Relaxed surfaces of V6C5 (P3112)

Miller indices refer to the conventional cell with roughly a = 5.1 Å, c = 14.4 Å. A slab's termination, or an adsorbate's site, needn't be the most stable one. Unless it was free, the lattice is the bulk crystal's, which may come from another functional.

A (2-1-14) slab with Cl added as an adsorbate (C60ClV72), relaxed in RPBE with the first 66 atoms held:
133
Lattice="8.8827 0 0 0 17.7027 0 0 0 21.1619" pbc="T T F"
C 5.413 0.405 6.107
C 8.39 0.513 6.112
C 2.413 3.395 6.094
C 5.464 3.395 6.086
C 8.378 6.36 6.083
C 2.413 9.305 6.101
C 5.461 9.306 6.093
C 8.415 12.211 6.105
C 5.438 12.32 6.114
C 2.525 15.202 6.1
C 8.372 15.204 6.084
C 2.482 0.464 6.164
C 2.482 6.354 6.152
C 5.397 6.355 6.156
C 2.466 12.269 6.159
V 1.119 1.822 6.335
V 6.743 1.836 6.323
V 3.95 1.975 6.274
V 1.093 4.958 6.307
V 6.792 4.96 6.305
V 6.756 7.748 6.329
V 1.126 7.752 6.325
V 3.938 7.853 6.317
V 3.95 10.703 6.328
V 1.092 10.923 6.348
V 6.792 10.87 6.294
V 3.82 13.639 6.335
V 7.088 13.647 6.329
V 0.996 13.773 6.268
V 0.992 16.603 6.331
V 7.029 16.768 6.3
V 3.939 4.851 6.359
V 3.853 16.816 6.352
V 8.382 6.347 8.134
V 8.385 0.493 8.18
V 5.438 12.292 8.174
V 5.519 0.349 8.32
C 0.978 1.919 8.283
C 6.892 1.917 8.272
V 2.382 3.426 8.278
V 5.501 3.424 8.277
C 0.97 4.873 8.291
C 3.94 4.859 8.278
C 6.911 4.87 8.29
V 2.382 6.307 8.349
V 5.503 6.294 8.343
C 0.983 7.809 8.287
C 6.892 7.813 8.275
V 2.395 9.335 8.27
V 5.507 9.391 8.304
C 0.991 10.786 8.28
C 3.966 10.759 8.298
C 6.904 10.772 8.287
V 8.304 12.144 8.312
C 3.958 13.714 8.298
C 6.942 13.72 8.272
V 2.544 15.229 8.276
V 8.316 15.294 8.307
C 0.979 16.656 8.299
C 3.948 16.689 8.287
C 6.92 16.674 8.294
V 2.362 0.389 8.366
V 8.383 3.411 8.44
V 8.387 9.241 8.397
V 2.581 12.197 8.369
V 5.432 15.152 8.409
V 3.941 4.839 10.204
V 6.816 1.946 10.311
V 1.067 1.96 10.316
V 1.081 7.903 10.342
V 6.8 7.865 10.295
V 0.991 10.803 10.253
V 3.862 13.811 10.35
V 7.022 13.757 10.293
V 3.946 16.711 10.264
C 2.448 0.438 10.383
C 5.426 0.443 10.372
C 2.475 3.383 10.395
C 5.405 3.379 10.393
C 8.381 3.392 10.383
V 1.069 4.821 10.389
V 6.812 4.817 10.385
C 2.452 6.332 10.403
C 5.42 6.332 10.387
C 2.48 9.28 10.368
C 5.42 9.299 10.361
C 8.39 9.265 10.374
V 3.874 10.664 10.353
V 6.985 10.727 10.385
C 2.501 12.235 10.39
C 8.401 12.24 10.364
C 2.462 15.183 10.373
C 5.434 15.169 10.381
C 8.407 15.194 10.364
V 1.063 16.561 10.353
V 6.84 16.619 10.389
V 3.939 1.906 10.531
V 3.946 7.755 10.483
V 0.997 13.662 10.489
V 2.308 0.501 12.326
V 5.571 0.497 12.331
V 8.379 3.406 12.296
V 5.566 6.428 12.343
V 8.294 9.136 12.308
V 5.433 9.359 12.328
V 2.647 12.309 12.333
V 8.263 12.316 12.327
V 5.535 15.033 12.313
V 8.391 15.249 12.335
V 8.379 0.404 12.361
V 2.369 3.307 12.406
V 5.512 3.312 12.401
V 8.394 6.275 12.378
V 2.302 6.41 12.364
V 2.585 9.194 12.359
V 5.439 12.184 12.393
V 2.35 15.087 12.366
C 0.964 1.903 12.511
C 6.911 1.905 12.515
C 6.891 4.864 12.542
C 3.952 7.77 12.527
C 6.918 7.787 12.494
C 0.997 13.635 12.548
C 6.908 13.686 12.503
C 3.937 1.807 12.551
C 0.981 4.862 12.551
C 0.976 7.844 12.556
C 3.931 10.756 12.577
C 6.969 10.753 12.563
C 3.974 13.746 12.556
C 1.015 16.65 12.572
C 6.86 16.65 12.563
Cl 3.905 4.639 13.973
